Relaxed structures from a DFT study of the coincidence interface of B20 CoSi(001) with Ta-terminated WC-type TaN(0001)

They can include metastable forms and reference structures, such as a clean host or a free molecule. Learned potentials proposed many of the starting structures, and made any amorphous part.

A slab (Co62N63Si62Ta84), relaxed in r2SCAN with the first 42 atoms held:
271
Lattice="8.7644 0 0 -4.3822 17.5288 0 0 0 31.305" pbc="T T F"
N 0 0 23.863
N 2.921 0 23.863
N 5.843 0 23.863
N 1.461 2.504 23.863
N 4.382 2.504 23.863
N 7.304 2.504 23.863
N 0 5.008 23.863
N 2.921 5.008 23.863
N 5.843 5.008 23.863
N -1.461 7.512 23.863
N 1.461 7.512 23.863
N 4.382 7.512 23.863
N 0 10.016 23.863
N 2.921 10.016 23.863
N 5.843 10.016 23.863
N -1.461 12.521 23.863
N 1.461 12.521 23.863
N 4.382 12.521 23.863
N -2.921 15.025 23.863
N 0 15.025 23.863
N 2.921 15.025 23.863
Ta 1.461 0.835 25.305
Ta 4.382 0.835 25.305
Ta 7.304 0.835 25.305
Ta 0 3.339 25.305
Ta 2.921 3.339 25.305
Ta 5.843 3.339 25.305
Ta -1.461 5.843 25.305
Ta 1.461 5.843 25.305
Ta 4.382 5.843 25.305
Ta 0 8.347 25.305
Ta 2.921 8.347 25.305
Ta 5.843 8.347 25.305
Ta -1.461 10.851 25.305
Ta 1.461 10.851 25.305
Ta 4.382 10.851 25.305
Ta -2.921 13.355 25.305
Ta 0 13.355 25.305
Ta 2.921 13.355 25.305
Ta -1.461 15.859 25.305
Ta 1.461 15.859 25.305
Ta 4.382 15.859 25.305
Si 0.814 3.087 7.405
Si 5.194 3.079 7.397
Co 0.008 5.285 7.434
Co 4.386 5.279 7.422
Si 0.815 7.473 7.373
Si 5.197 7.469 7.355
Co 0.004 9.675 7.419
Co 4.385 9.675 7.401
Si 0.809 11.86 7.383
Si 5.199 11.864 7.365
Co 0.001 14.061 7.449
Co 4.386 14.066 7.442
Si -3.568 16.245 7.413
Si 0.809 16.239 7.419
Co 0.005 0.907 7.463
Co 4.383 0.901 7.456
Si 2.198 0.965 8.028
Si 6.577 0.963 8.021
Si 2.201 5.348 7.993
Si 6.581 5.344 7.983
Si -2.185 9.735 7.955
Si 2.198 9.734 7.973
Si -2.184 14.12 8.003
Si 2.195 14.121 8.001
Co 3.041 3.119 8.239
Co 7.425 3.116 8.233
Co -1.338 7.5 8.193
Co 3.044 7.507 8.189
Co -1.34 11.887 8.217
Co 3.04 11.896 8.189
Co 3.04 16.268 8.248
Co -1.341 16.266 8.26
Si 4.399 1.799 9.542
Co 0.907 4.046 9.524
Co 5.291 4.037 9.509
Si 0.027 6.2 9.519
Si 4.414 6.206 9.495
Co 0.905 8.42 9.495
Co 5.309 8.419 9.472
Si 0.022 10.563 9.521
Si 4.404 10.573 9.481
Co 0.897 12.788 9.511
Co 5.304 12.794 9.499
Si 4.406 14.952 9.534
Co -3.469 17.182 9.545
Co 0.901 17.172 9.543
Si 0.026 1.811 9.55
Si 0.02 14.938 9.556
Si 3.035 4.029 10.326
Si 7.43 4.018 10.329
Co 6.541 6.252 10.341
Si -1.322 8.397 10.299
Si 3.045 8.412 10.284
Co -2.223 10.612 10.342
Co 2.157 10.612 10.348
Si -1.334 12.756 10.338
Si 3.038 12.777 10.281
Si 3.039 17.153 10.35
Co 2.155 1.883 10.422
Co 6.534 1.865 10.395
Co 2.166 6.284 10.372
Co -2.226 14.994 10.408
Co 2.146 14.99 10.413
Si -1.338 17.148 10.371
Co 4.322 5.349 11.629
Co 4.386 9.667 11.599
Co -0.029 0.948 11.696
Co 4.342 0.941 11.702
Si 5.218 3.186 11.725
Co -0.033 5.354 11.675
Co -0.002 9.692 11.701
Si 5.231 11.878 11.729
Co -0.019 14.038 11.709
Co 4.347 14.057 11.658
Si 0.862 3.22 11.788
Si 0.877 7.58 11.794
Si 5.243 7.551 11.79
Si 0.86 11.903 11.773
Si -3.531 16.305 11.759
Si 0.841 16.296 11.787
Si -2.247 9.651 12.445
Co 3.081 11.828 12.411
Si 2.208 1.028 12.538
Si 6.583 0.996 12.519
Si 6.555 5.392 12.46
Si 2.187 5.487 12.507
Co -1.285 7.498 12.506
Co 3.096 7.566 12.534
Si 2.232 9.712 12.526
Si -2.18 14.065 12.502
Co 3.076 16.25 12.541
Co 7.494 3.15 12.562
Co 3.097 3.198 12.576
Co -1.283 11.795 12.561
Si 2.212 14.028 12.55
Co -1.267 16.222 12.622
Co 5.258 4.094 13.803
Co 5.186 12.779 13.822
Co -3.492 17.223 13.869
Co 0.886 17.277 13.931
Co 0.904 4.257 13.956
Si 4.361 14.846 14.002
Si 0.021 1.854 14.101
Si 4.398 1.975 14.114
Co 0.936 8.484 14.077
Co 0.986 12.723 14.081
Si -0.049 10.549 14.221
Si -0.051 6.353 14.259
Si 0.028 15.007 14.272
Si 4.198 7.265 14.442
Co 3.515 9.528 14.394
Si 3.134 4.477 14.529
Co 6.319 6.359 14.529
Si -1.528 8.476 14.467
Co -2.584 10.528 14.521
Si 3.107 11.784 14.535
Si 7.371 4.196 14.577
Si -1.441 12.662 14.575
Si 3.077 17.11 14.601
Si -1.373 17.277 14.623
Co 6.612 1.933 14.688
Co 2.167 2.067 14.704
Co -2.271 14.929 14.667
Co 2.259 14.959 14.666
Ta 1.486 5.795 16.515
Ta 1.454 10.86 16.49
Ta 4.37 0.859 16.602
Ta 0.02 3.274 16.59
Ta 5.79 3.358 16.637
Ta 4.356 5.821 16.572
Ta 0.042 8.348 16.584
Ta 2.924 8.343 16.554
Ta 5.803 8.369 16.557
Ta 4.417 10.848 16.577
Ta -2.919 13.34 16.623
Ta 0.005 13.424 16.592
Ta 2.907 13.391 16.573
Ta 4.376 15.862 16.583
Ta 1.465 0.759 16.668
Ta -1.456 5.83 16.677
Ta -1.427 10.86 16.656
Ta 1.419 15.955 16.671
Ta 7.278 0.844 16.779
Ta 2.923 3.28 16.75
Ta -1.45 15.849 16.766
N 1.449 7.493 18.049
N 4.369 7.501 18.043
N 2.931 10.008 18.014
N 1.465 12.534 18.034
N 2.912 0.013 18.149
N 1.449 2.474 18.127
N 4.39 2.501 18.145
N 7.298 2.534 18.118
N 0.026 4.984 18.063
N 2.908 4.998 18.096
N 5.855 5.014 18.108
N -1.462 7.517 18.059
N 0.027 10.011 18.061
N 5.857 10.023 18.063
N -1.456 12.528 18.087
N 4.373 12.525 18.076
N -2.93 15.014 18.109
N 0.013 15.033 18.149
N 2.908 15.051 18.071
N 4.375 17.513 18.149
N 5.836 0.034 18.173
Ta 0.002 3.343 19.532
Ta 5.843 3.35 19.548
Ta -1.456 5.847 19.526
Ta 1.461 5.842 19.5
Ta 4.38 5.848 19.512
Ta 0.004 8.344 19.5
Ta 2.919 8.344 19.487
Ta 5.845 8.348 19.493
Ta -1.452 10.848 19.52
Ta 1.467 10.848 19.479
Ta 4.382 10.849 19.495
Ta -2.925 13.348 19.525
Ta 0.005 13.348 19.521
Ta 2.92 13.352 19.501
Ta 4.378 15.851 19.534
Ta 1.453 0.829 19.563
Ta 4.378 0.838 19.56
Ta 7.303 0.84 19.58
Ta 2.917 3.342 19.563
Ta -1.463 15.855 19.574
Ta 1.459 15.86 19.555
N 2.921 10.015 20.947
N 2.92 0.001 21.003
N 5.838 0.001 21.003
N 1.455 2.507 20.994
N 4.383 2.507 20.997
N 7.304 2.516 20.995
N 0.004 5.014 20.972
N 2.92 5.02 20.975
N 5.841 5.018 20.977
N -1.46 7.519 20.961
N 1.462 7.513 20.955
N 4.382 7.517 20.955
N 0.009 10.014 20.957
N 5.842 10.013 20.957
N -1.459 12.516 20.973
N 1.464 12.513 20.958
N 4.379 12.514 20.962
N -2.928 15.015 20.988
N 0.004 15.015 20.993
N 2.922 15.017 20.978
N 4.381 17.522 20.999
Ta 1.459 0.833 22.443
Ta 4.381 0.834 22.444
Ta 7.303 0.834 22.445
Ta 0 3.343 22.434
Ta 2.921 3.342 22.438
Ta 5.843 3.343 22.437
Ta -1.46 5.847 22.426
Ta 1.461 5.847 22.422
Ta 4.382 5.847 22.424
Ta 0.002 8.347 22.417
Ta 2.922 8.347 22.413
Ta 5.843 8.347 22.417
Ta -1.459 10.846 22.422
Ta 1.463 10.846 22.413
Ta 4.381 10.846 22.416
Ta -2.922 13.347 22.428
Ta 0.002 13.347 22.428
Ta 2.921 13.347 22.421
Ta -1.462 15.853 22.442
Ta 1.461 15.853 22.439
Ta 4.381 15.852 22.435

A slab (Co65N63Si65Ta84), relaxed in r2SCAN with the first 42 atoms held:
277
Lattice="8.7644 0 0 -4.3822 17.5288 0 0 0 31.305" pbc="T T F"
N 0 0 23.863
N 2.921 0 23.863
N 5.843 0 23.863
N 1.461 2.504 23.863
N 4.382 2.504 23.863
N 7.304 2.504 23.863
N 0 5.008 23.863
N 2.921 5.008 23.863
N 5.843 5.008 23.863
N -1.461 7.512 23.863
N 1.461 7.512 23.863
N 4.382 7.512 23.863
N 0 10.016 23.863
N 2.921 10.016 23.863
N 5.843 10.016 23.863
N -1.461 12.521 23.863
N 1.461 12.521 23.863
N 4.382 12.521 23.863
N -2.921 15.025 23.863
N 0 15.025 23.863
N 2.921 15.025 23.863
Ta 0 1.669 25.305
Ta 2.921 1.669 25.305
Ta 5.843 1.669 25.305
Ta 1.461 4.174 25.305
Ta 4.382 4.174 25.305
Ta 7.304 4.174 25.305
Ta 0 6.678 25.305
Ta 2.921 6.678 25.305
Ta 5.843 6.678 25.305
Ta -1.461 9.182 25.305
Ta 1.461 9.182 25.305
Ta 4.382 9.182 25.305
Ta -2.921 11.686 25.305
Ta 0 11.686 25.305
Ta 2.921 11.686 25.305
Ta -1.461 14.19 25.305
Ta 1.461 14.19 25.305
Ta 4.382 14.19 25.305
Ta -2.921 16.694 25.305
Ta 0 16.694 25.305
Ta 2.921 16.694 25.305
Si 0.844 2.805 6.933
Si 5.233 2.815 6.902
Co 0.052 0.586 6.989
Co 4.437 0.591 6.974
Co 0.047 5.055 7.03
Co 4.427 5.064 7.003
Si 0.85 7.245 7.048
Si 5.235 7.259 7.035
Si -3.522 15.891 6.995
Si 0.861 15.892 6.995
Si 0.861 11.563 7.122
Si 5.244 11.566 7.123
Co 0.049 13.719 7.116
Co 4.432 13.721 7.121
Co 0.041 9.416 7.163
Co 4.423 9.425 7.155
Si 2.25 0.656 7.556
Si 6.629 0.656 7.56
Si 2.243 5.119 7.593
Si 6.627 5.118 7.58
Co 3.078 2.858 7.745
Si -2.149 9.473 7.711
Si 2.235 9.479 7.707
Si -2.14 13.782 7.68
Si 2.24 13.783 7.685
Co 7.461 2.848 7.759
Co -1.292 15.932 7.82
Co 3.092 15.931 7.827
Co -1.303 7.267 7.898
Co 3.074 7.278 7.884
Co -1.295 11.587 7.975
Co 3.088 11.588 7.981
Si 0.056 1.502 9.044
Si 4.459 1.519 9.008
Co 0.924 3.754 9.049
Co 5.327 3.771 9.017
Si 0.063 5.929 9.134
Si 4.453 5.95 9.093
Co -3.424 16.864 9.089
Co 0.963 16.859 9.088
Co 0.954 8.158 9.206
Co 5.321 8.155 9.21
Si 0.078 14.639 9.184
Si 4.459 14.637 9.19
Si 0.076 10.298 9.282
Si 4.453 10.295 9.283
Co 0.962 12.496 9.255
Co 5.347 12.502 9.256
Si 3.053 3.747 9.84
Co 2.196 1.57 9.884
Co 6.586 1.559 9.913
Si 7.449 3.737 9.875
Si -1.301 16.828 9.896
Si 3.094 16.837 9.896
Co 2.188 6.018 10.01
Co 6.566 5.994 10.01
Si -1.31 8.137 10.032
Si 3.096 8.137 10.044
Co 2.216 14.69 10.05
Si -1.285 12.465 10.09
Si 3.087 12.478 10.089
Co -2.149 14.692 10.061
Co -2.184 10.352 10.165
Co 2.202 10.358 10.181
Co 4.43 0.619 11.096
Co 4.361 5.075 11.143
Co 0.042 0.641 11.191
Si 0.827 2.868 11.205
Si 5.278 2.985 11.156
Co -0.017 5.051 11.236
Si -3.443 16.026 11.316
Si 0.911 7.338 11.4
Co -0.001 9.433 11.427
Co 0.031 13.795 11.365
Co 4.42 13.794 11.382
Si 0.904 15.999 11.367
Si 5.235 7.276 11.462
Co 4.384 9.431 11.459
Si 5.288 11.657 11.523
Si 0.899 11.669 11.574
Si 6.718 0.595 12.041
Si 2.286 0.747 12.024
Co 3.124 2.838 12.035
Si 2.359 5.119 12.118
Si 6.602 5.079 12.132
Co 3.172 15.98 12.149
Co 7.421 2.827 12.163
Co -1.331 7.259 12.249
Si -2.14 9.476 12.325
Si 2.256 9.497 12.33
Si -2.064 13.897 12.266
Si 2.236 13.884 12.275
Co -1.174 16.002 12.25
Co 3.148 7.217 12.371
Co -1.212 11.605 12.42
Co 3.139 11.649 12.397
Si 4.728 1.509 13.02
Co 1.028 3.775 13.211
Co 5.03 3.931 13.29
Co -3.301 16.989 13.347
Si 0.114 6.023 13.36
Si -0.035 1.566 13.523
Co 0.925 16.868 13.52
Co 0.916 8.188 13.639
Co 5.364 12.621 13.619
Si 4.516 14.749 13.587
Co 5.283 8.162 13.706
Co 0.923 12.662 13.771
Si 4.444 10.372 13.876
Si 0.043 10.309 14.058
Si 4.407 5.998 14.234
Si 0.075 14.827 14.178
Si 2.979 3.678 14.312
Si 3.497 16.881 14.272
Si -1.27 17.246 14.346
Co 6.687 1.174 14.381
Co 1.916 1.679 14.441
Co 6.726 5.687 14.41
Co 2.096 5.841 14.452
Si -1.323 7.955 14.456
Si 3.016 8.133 14.491
Si -1.321 12.632 14.486
Si 3.161 12.738 14.455
Co 2.381 14.937 14.458
Co -2.204 14.976 14.455
Co -2.192 10.327 14.573
Co 2.274 10.431 14.581
Si 6.379 3.265 14.772
Si -0.217 4.317 14.799
Co 4.395 2.021 14.962
Ta -0.043 1.654 16.534
Ta -0.001 6.665 16.514
Ta 4.403 9.215 16.504
Ta 0.016 11.64 16.55
Ta 4.367 14.188 16.482
Ta -2.967 16.745 16.467
Ta 0.01 16.65 16.535
Ta 4.413 4.17 16.593
Ta 5.862 6.753 16.596
Ta 1.436 9.136 16.591
Ta -2.92 11.736 16.577
Ta 1.446 14.116 16.583
Ta -1.457 14.19 16.649
Ta 2.868 1.657 16.719
Ta 1.486 4.154 16.668
Ta 2.923 6.676 16.689
Ta -1.429 9.214 16.685
Ta 2.896 11.653 16.722
Ta 2.858 16.711 16.66
Ta 5.874 1.654 16.79
Ta 7.323 4.258 16.843
N 8.751 0.01 18.045
N -2.939 15.036 18.015
N 2.912 14.995 18.041
N 5.818 0 18.141
N 1.451 2.501 18.131
N 4.382 2.533 18.144
N 0.052 5.03 18.139
N 2.943 4.998 18.1
N 5.813 5.048 18.136
N -1.454 7.514 18.092
N 1.466 7.498 18.101
N 4.389 7.537 18.071
N 0.019 10.009 18.101
N 2.924 9.98 18.075
N 5.838 10.038 18.057
N -1.468 12.501 18.07
N 1.461 12.491 18.113
N 4.378 12.532 18.069
N 0.001 15.018 18.078
N -1.472 17.504 18.066
N 7.314 2.51 18.161
Ta 0 1.666 19.528
Ta 1.47 4.175 19.549
Ta 4.383 4.185 19.547
Ta 0.008 6.69 19.525
Ta 2.929 6.685 19.537
Ta 5.846 6.695 19.531
Ta -1.459 9.187 19.533
Ta 1.466 9.178 19.523
Ta 4.387 9.188 19.503
Ta -0.002 11.685 19.514
Ta 2.924 11.682 19.537
Ta 5.84 11.691 19.507
Ta -1.469 14.187 19.511
Ta 1.456 14.184 19.512
Ta 4.379 14.191 19.482
Ta -2.931 16.687 19.481
Ta -0.011 16.683 19.512
Ta 2.915 16.684 19.519
Ta 2.916 1.664 19.551
Ta 5.84 1.672 19.582
Ta 7.308 4.185 19.59
N 1.457 2.5 20.987
N 4.377 2.508 20.998
N 7.31 2.5 21.001
N 0.009 5.018 20.994
N 2.925 5.012 20.989
N 5.84 5.019 20.996
N -1.457 7.518 20.979
N 1.462 7.516 20.978
N 4.386 7.522 20.975
N 0.003 10.022 20.974
N 2.925 10.013 20.973
N 5.84 10.023 20.967
N -1.463 12.52 20.966
N 1.456 12.52 20.972
N 4.384 12.527 20.964
N -2.929 15.024 20.952
N -0.004 15.022 20.967
N 2.921 15.018 20.962
N -1.467 17.516 20.969
N 1.455 17.515 20.984
N 4.382 17.522 20.964
Ta 0.001 1.666 22.433
Ta 2.92 1.666 22.435
Ta 5.842 1.667 22.442
Ta 1.462 4.176 22.438
Ta 4.382 4.177 22.44
Ta 7.305 4.178 22.445
Ta 0.002 6.684 22.433
Ta 2.923 6.684 22.432
Ta 5.844 6.685 22.433
Ta -1.46 9.188 22.428
Ta 1.462 9.187 22.428
Ta 4.383 9.188 22.424
Ta -2.922 11.69 22.422
Ta -0.001 11.689 22.425
Ta 2.922 11.689 22.427
Ta -1.463 14.191 22.419
Ta 1.46 14.191 22.422
Ta 4.381 14.191 22.416
Ta -2.924 16.691 22.417
Ta -0.003 16.69 22.426
Ta 2.921 16.691 22.425

A slab (Co63N63Si63Ta84), relaxed in r2SCAN with the first 42 atoms held:
273
Lattice="8.7644 0 0 -4.3822 17.5288 0 0 0 31.305" pbc="T T F"
N 0 0 23.863
N 2.921 0 23.863
N 5.843 0 23.863
N 1.461 2.504 23.863
N 4.382 2.504 23.863
N 7.304 2.504 23.863
N 0 5.008 23.863
N 2.921 5.008 23.863
N 5.843 5.008 23.863
N -1.461 7.512 23.863
N 1.461 7.512 23.863
N 4.382 7.512 23.863
N 0 10.016 23.863
N 2.921 10.016 23.863
N 5.843 10.016 23.863
N -1.461 12.521 23.863
N 1.461 12.521 23.863
N 4.382 12.521 23.863
N -2.921 15.025 23.863
N 0 15.025 23.863
N 2.921 15.025 23.863
Ta 1.461 0.835 25.305
Ta 4.382 0.835 25.305
Ta 7.304 0.835 25.305
Ta 0 3.339 25.305
Ta 2.921 3.339 25.305
Ta 5.843 3.339 25.305
Ta -1.461 5.843 25.305
Ta 1.461 5.843 25.305
Ta 4.382 5.843 25.305
Ta 0 8.347 25.305
Ta 2.921 8.347 25.305
Ta 5.843 8.347 25.305
Ta -1.461 10.851 25.305
Ta 1.461 10.851 25.305
Ta 4.382 10.851 25.305
Ta -2.921 13.355 25.305
Ta 0 13.355 25.305
Ta 2.921 13.355 25.305
Ta -1.461 15.859 25.305
Ta 1.461 15.859 25.305
Ta 4.382 15.859 25.305
Si -3.762 17.295 7.221
Si 0.612 17.288 7.214
Co -0.178 2.002 7.271
Co 4.195 2 7.264
Si 0.63 4.201 7.265
Si 5.006 4.205 7.262
Si 0.627 12.906 7.323
Si 5.013 12.907 7.322
Co -0.191 15.094 7.31
Co 4.197 15.099 7.317
Co -0.17 6.4 7.377
Co 4.205 6.404 7.366
Si 0.641 8.569 7.364
Si 5.02 8.57 7.359
Co -0.178 10.739 7.408
Co 4.203 10.739 7.4
Si 2.013 2.059 7.838
Si 6.396 2.063 7.822
Si 2.023 6.46 7.938
Si 6.402 6.456 7.925
Si -2.376 15.164 7.878
Si 2.006 15.164 7.865
Si -2.368 10.798 7.963
Si 2.015 10.8 7.967
Co -1.537 17.332 8.046
Co 2.848 17.338 8.024
Co 2.852 4.229 8.102
Co 7.238 4.229 8.09
Co -1.515 8.589 8.206
Co 2.866 8.592 8.214
Co -1.526 12.941 8.167
Co 2.858 12.942 8.156
Co 0.718 0.724 9.328
Co 5.095 0.723 9.31
Si 4.218 2.892 9.346
Si -0.16 2.887 9.352
Co 0.736 5.114 9.415
Co 5.106 5.117 9.407
Co 0.715 13.876 9.431
Co 5.11 13.878 9.431
Si -0.188 16.015 9.374
Si 4.224 16.044 9.377
Si -0.145 7.27 9.489
Si 4.233 7.269 9.483
Co 0.739 9.496 9.506
Co 5.114 9.497 9.497
Si -0.156 11.646 9.494
Si 4.224 11.646 9.485
Si 2.833 0.699 10.132
Si 7.233 0.712 10.112
Co 1.964 2.947 10.239
Co 6.35 2.939 10.196
Si 2.874 5.078 10.246
Si 7.243 5.088 10.218
Si 2.855 13.863 10.229
Co 1.972 16.088 10.19
Co 6.361 7.313 10.348
Si -1.513 9.467 10.317
Si 2.872 9.473 10.33
Si -1.528 13.851 10.258
Co -2.422 16.095 10.256
Co 1.987 7.322 10.369
Co -2.409 11.709 10.355
Co 1.98 11.723 10.36
Co 4.125 2.009 11.429
Co -0.185 1.977 11.471
Co 4.156 15.194 11.527
Si 0.623 17.394 11.5
Si 0.688 4.235 11.616
Si 5.033 4.213 11.635
Co -0.198 6.365 11.621
Co 4.183 6.371 11.609
Co -0.236 15.19 11.567
Si 0.691 8.628 11.74
Si 5.06 8.627 11.733
Co -0.198 10.796 11.658
Co 4.178 10.804 11.659
Si 0.667 13.053 11.704
Si 5.049 13.055 11.682
Si -3.735 17.393 11.715
Si 6.368 1.99 12.272
Si 1.993 15.29 12.326
Co 2.843 17.372 12.331
Si 1.997 1.977 12.357
Co 7.248 4.11 12.394
Si -2.415 15.245 12.416
Co -1.489 17.342 12.377
Co 2.956 4.115 12.495
Si 2.067 6.407 12.48
Si 6.411 6.37 12.457
Co -1.466 8.546 12.529
Si -2.339 10.848 12.484
Si 2.036 10.905 12.498
Co -1.453 13.004 12.518
Co 2.911 13.084 12.508
Co 2.961 8.572 12.591
Co 4.965 0.771 13.582
Si -0.118 2.784 13.662
Co 0.726 5.041 13.774
Co 5.057 13.966 13.816
Co 5.106 5.093 13.866
Co 0.741 9.574 13.858
Co 5.123 9.593 13.889
Co 0.712 14.085 13.853
Si -0.122 7.175 13.988
Si 4.252 11.822 13.995
Si -0.127 11.732 14.113
Si -0.176 16.19 14.113
Si 4.277 7.364 14.231
Si 4.315 2.838 14.345
Si 2.765 0.75 14.403
Co 0.051 0.686 14.523
Co 1.904 2.819 14.51
Si 7.264 4.666 14.543
Si -1.535 14.083 14.524
Si 2.92 14.443 14.451
Co -2.575 16.217 14.517
Si 2.391 17.218 14.483
Co 6.662 2.288 14.593
Si 2.864 4.999 14.566
Si -1.471 9.437 14.582
Si 2.874 9.671 14.595
Co -2.326 11.825 14.64
Co 6.52 7.152 14.675
Co 2.005 7.291 14.669
Co 2.056 12.006 14.664
Ta 4.473 0.864 16.502
Ta -0.009 3.355 16.492
Ta 1.499 15.792 16.513
Ta 4.362 15.88 16.486
Ta 1.506 0.853 16.621
Ta 5.814 3.429 16.611
Ta 4.359 5.903 16.58
Ta -0.022 8.327 16.574
Ta 4.35 10.843 16.559
Ta 0.017 13.278 16.556
Ta -2.988 13.36 16.628
Ta -1.413 15.865 16.615
Ta 7.345 0.866 16.668
Ta 2.954 3.357 16.701
Ta 1.442 5.812 16.653
Ta 7.277 5.883 16.722
Ta 5.772 8.413 16.663
Ta -1.488 10.84 16.734
Ta 1.445 10.763 16.666
Ta 2.941 13.278 16.697
Ta 2.917 8.316 16.758
N -2.916 15.039 18.046
N 0.013 14.986 18.049
N -1.421 17.522 18.048
N 1.478 17.511 18.04
N 1.468 2.515 18.066
N 4.417 2.495 18.088
N 7.305 2.531 18.063
N -0.014 5.004 18.111
N 2.915 5.029 18.118
N 5.834 5.045 18.122
N 1.437 7.496 18.113
N 4.385 7.518 18.148
N -1.482 7.552 18.113
N -0.016 9.992 18.14
N 2.902 10.015 18.137
N 5.829 10.039 18.143
N -1.466 12.535 18.085
N 1.449 12.485 18.097
N 4.393 12.503 18.117
N 2.92 15.01 18.058
N -4.359 17.519 18.058
Ta 1.475 0.832 19.504
Ta 4.399 0.828 19.492
Ta 7.314 0.832 19.51
Ta 0.002 3.336 19.504
Ta 2.928 3.335 19.537
Ta 5.847 3.339 19.524
Ta 1.453 5.836 19.544
Ta 4.377 5.843 19.541
Ta -0.01 8.344 19.54
Ta 4.374 10.853 19.542
Ta -2.92 13.364 19.522
Ta 0.001 13.354 19.511
Ta 2.919 13.356 19.535
Ta -1.448 15.857 19.502
Ta 1.469 15.852 19.488
Ta 4.39 15.86 19.485
Ta 7.299 5.846 19.552
Ta 2.911 8.344 19.572
Ta 5.835 8.354 19.558
Ta 1.451 10.845 19.552
Ta -1.466 10.855 19.56
N 2.932 -0.001 20.956
N 1.461 2.499 20.968
N 4.39 2.494 20.969
N 7.31 2.502 20.965
N -0.002 4.999 20.981
N 2.921 5.005 20.987
N 5.839 5.005 20.985
N -1.464 7.515 20.993
N 1.451 7.508 20.995
N 4.38 7.508 20.998
N -0.005 10.014 20.994
N 2.918 10.021 20.997
N 5.835 10.022 20.996
N -1.461 12.532 20.979
N 1.456 12.524 20.98
N 4.383 12.524 20.981
N -2.919 15.031 20.959
N 0.007 15.026 20.958
N 2.925 15.031 20.959
N -4.374 17.523 20.957
N 1.465 17.523 20.954
Ta 1.464 0.83 22.419
Ta 4.386 0.83 22.418
Ta 7.307 0.83 22.419
Ta 0.001 3.332 22.424
Ta 2.923 3.332 22.428
Ta 5.845 3.332 22.427
Ta 1.459 5.837 22.436
Ta 4.381 5.837 22.437
Ta 7.302 5.838 22.436
Ta -0.003 8.344 22.438
Ta 2.919 8.344 22.442
Ta 5.841 8.345 22.441
Ta -1.463 10.853 22.438
Ta 1.459 10.852 22.438
Ta 4.38 10.853 22.438
Ta -2.921 13.359 22.427
Ta 0 13.358 22.425
Ta 2.921 13.358 22.428
Ta -1.458 15.859 22.417
Ta 1.463 15.859 22.416
Ta 4.384 15.859 22.416
